Relaxed structures from a DFT study of a free-standing (112) film of 8 cation layers cut from tetragonal (P42/nmc) Hf0.5Zr0.5O2; indexed on a 3.6 × 3.6 × 5.2 Å cell, Hf and Zr in alternate planes, with 1 H2O taken up on each face per 37 Å² cell

They can include metastable forms, forms that only their symmetry keeps from distorting, and reference structures, such as a clean host or a free molecule. Many lattices were held, and may come from another functional. Learned potentials proposed many of the starting structures, and made any amorphous part.

A film (4 H, 8 Hf, 34 O and 8 Zr atoms), relaxed in r2SCAN+rVV10:
54
Lattice="5.0625 0 0 0 7.2434 0 0 0 31.2" pbc="T T F"
H 1.606 4.227 6.992
H 1.903 1.904 7.491
O 2.095 3.671 7.601
O 1.912 0.995 7.849
O 4.007 5.78 9.134
Zr 2.801 0.271 9.403
Hf 2.793 4.133 9.392
O 1.583 5.849 9.519
O 3.777 2.27 9.57
O 1.361 3.661 10.802
Zr 0.166 5.815 10.894
O 1.452 0.72 11.056
O 4.013 0.221 11.201
Hf 4.977 2.209 11.238
O 3.919 4.229 11.324
O 1.145 5.712 12.697
O 3.619 2.141 12.77
Hf 2.484 0.425 12.922
Zr 2.506 4.068 12.935
O 1.114 2.428 13.08
O 3.56 5.981 13.279
O 1.197 0.296 14.536
O 3.769 3.901 14.582
Hf 5.009 5.907 14.702
Zr 5.024 2.265 14.792
O 3.742 0.655 14.884
O 1.25 4.288 14.883
O 1.239 2.137 16.42
O 3.842 5.732 16.408
Hf 2.529 4.16 16.485
Zr 2.56 0.519 16.59
O 3.788 2.554 16.71
O 1.321 6.108 16.731
O 4.068 0.47 17.957
O 1.4 3.984 18.194
Hf 0.005 2.349 18.35
Zr 0.029 5.988 18.364
O 3.975 4.249 18.547
O 1.384 0.702 18.61
O 3.676 2.162 19.974
O 3.54 6.254 20.043
Zr 2.597 4.198 20.059
O 1.034 5.674 20.279
Hf 2.332 0.642 20.412
O 1.17 2.692 20.463
O 3.829 4.212 21.705
O 0.931 0.523 21.804
Hf 4.733 6.158 21.844
Zr 4.806 2.262 21.947
O 3.55 0.584 22.156
O 0.482 2.901 23.6
O 0.371 5.587 23.618
H 0.493 3.836 23.894
H 0.873 6.153 24.208

A film (4 H, 8 Hf, 34 O and 8 Zr atoms), relaxed in r2SCAN+rVV10:
54
Lattice="5.0625 0 0 0 7.2434 0 0 0 31.5" pbc="T T F"
H 3.371 0.576 7.022
H 3.106 5.444 7.62
O 2.95 0.046 7.701
O 3.12 4.556 8.014
O 1.04 2.157 9.287
Zr 2.269 0.503 9.504
Hf 2.249 3.862 9.592
O 3.473 2.225 9.658
O 1.304 5.84 9.738
O 3.719 0.053 10.942
Hf 4.883 2.142 11.037
O 3.584 4.321 11.192
O 1.027 3.775 11.377
Zr 0.073 5.811 11.382
O 1.163 0.622 11.486
O 3.922 2.045 12.834
O 1.442 5.763 12.908
Hf 2.537 0.425 13.104
Zr 2.564 4.032 13.083
O 3.935 6.052 13.25
O 1.536 2.316 13.488
O 1.264 0.226 14.74
O 3.871 3.916 14.697
Zr 0.033 2.258 14.858
O 3.779 0.64 15.042
Hf 0 5.861 14.963
O 1.321 4.293 15.052
O 1.208 2.124 16.57
O 3.781 5.727 16.566
Zr 2.493 0.515 16.66
Hf 2.472 4.118 16.759
O 3.727 2.49 16.918
O 1.234 6.128 16.872
O 1.029 4.044 18.18
O 3.641 0.351 18.375
Hf 5.011 2.358 18.535
Zr 5.035 5.959 18.521
O 1.083 0.642 18.689
O 3.677 4.316 18.765
O 1.381 5.797 20.135
Hf 2.44 0.573 20.221
O 1.476 2.562 20.26
O 3.977 2.064 20.4
Zr 2.692 4.21 20.565
O 3.886 6.368 20.663
O 1.242 0.513 21.89
O 4.108 4.177 21.942
Zr 0.263 2.511 22.055
Hf 0.256 5.893 22.069
O 1.469 4.245 22.324
O 4.438 1.786 23.608
O 4.629 6.354 23.865
H 4.432 0.878 23.971
H 4.15 5.794 24.478

A film (4 H, 8 Hf, 34 O and 8 Zr atoms), relaxed in r2SCAN+rVV10:
54
Lattice="5.0625 0 0 0 7.2434 0 0 0 31.2" pbc="T T F"
H 1.642 0.261 6.995
H 2.011 2.631 7.363
O 2.115 0.811 7.625
O 2.026 3.544 7.698
O 4.005 5.806 9.128
Zr 2.832 0.26 9.402
Hf 2.769 4.131 9.368
O 1.578 5.865 9.49
O 3.762 2.225 9.572
O 1.355 3.676 10.81
Zr 0.174 5.791 10.881
O 1.462 0.73 11.025
O 4.024 0.195 11.22
Hf 4.973 2.205 11.234
O 3.918 4.211 11.301
O 1.146 5.721 12.686
O 3.611 2.136 12.757
Hf 2.483 0.414 12.912
Zr 2.506 4.059 12.923
O 1.111 2.412 13.072
O 3.552 5.962 13.281
O 1.202 0.287 14.536
O 3.768 3.883 14.575
Hf 5.011 5.9 14.691
Zr 5.03 2.255 14.791
O 3.744 0.647 14.872
O 1.252 4.282 14.87
O 1.252 2.132 16.412
O 3.855 5.721 16.4
Hf 2.536 4.153 16.471
Zr 2.57 0.509 16.588
O 3.8 2.547 16.707
O 1.339 6.095 16.731
O 4.086 0.46 17.947
O 1.418 3.971 18.191
Hf 0.018 2.342 18.344
Zr 0.044 5.978 18.361
O 3.994 4.241 18.545
O 1.402 0.698 18.604
O 3.694 2.153 19.969
O 3.556 6.249 20.039
Zr 2.613 4.191 20.054
O 1.051 5.668 20.275
Hf 2.347 0.637 20.409
O 1.19 2.685 20.464
O 3.846 4.205 21.701
O 0.948 0.516 21.803
Hf 4.748 6.152 21.84
Zr 4.823 2.256 21.945
O 3.567 0.578 22.152
O 0.5 2.896 23.598
O 0.384 5.581 23.615
H 0.51 3.831 23.891
H 0.885 6.149 24.205

A film (4 H, 8 Hf, 34 O and 8 Zr atoms), relaxed in r2SCAN+rVV10:
54
Lattice="5.0625 0 0 0 7.2434 0 0 0 31.9" pbc="T T F"
H 3.078 3.722 6.995
H 2.741 6.07 7.298
O 2.747 7.014 7.56
O 2.663 4.286 7.652
O 1.059 1.975 9.211
Zr 2.342 0.33 9.342
O 3.509 2.153 9.479
Hf 2.2 3.68 9.487
O 1.407 5.664 9.737
O 4.014 7.13 10.468
Hf 4.867 1.872 10.904
O 3.556 4.277 11.066
O 1.006 3.565 11.3
Zr 0.102 5.669 11.318
O 1.238 0.447 11.523
O 3.583 1.89 12.477
Zr 2.576 3.842 12.871
O 1.303 5.537 13.065
O 3.839 6.162 13.081
Hf 2.369 0.392 13.265
O 1.412 2.315 13.671
O 3.969 3.854 14.348
Hf 4.915 5.774 14.797
O 1.198 0.104 14.989
O 3.708 0.777 15.002
Zr 0.06 2.325 15.17
O 1.09 4.299 15.564
O 3.621 5.749 16.343
Zr 2.591 0.482 16.738
O 1.177 2.03 16.904
O 3.729 2.7 16.919
Hf 2.383 4.275 17.109
O 1.437 6.195 17.558
O 3.943 0.49 18.235
Hf 4.9 2.412 18.642
O 1.305 3.887 18.825
O 3.832 4.511 18.841
Zr 0.043 6.204 19.033
O 1.051 0.914 19.427
O 3.766 2.357 20.382
Zr 2.631 4.38 20.589
O 3.533 6.482 20.606
O 1.021 5.771 20.839
Hf 2.333 0.933 21.001
O 1.478 2.918 21.436
O 3.935 4.384 22.169
O 0.975 0.651 22.427
Hf 4.727 6.369 22.417
Zr 4.87 2.474 22.565
O 3.587 0.83 22.695
O 0.21 3.035 24.347
O 0.134 5.76 24.25
H 0.204 3.98 24.607
H 0.554 6.324 24.905
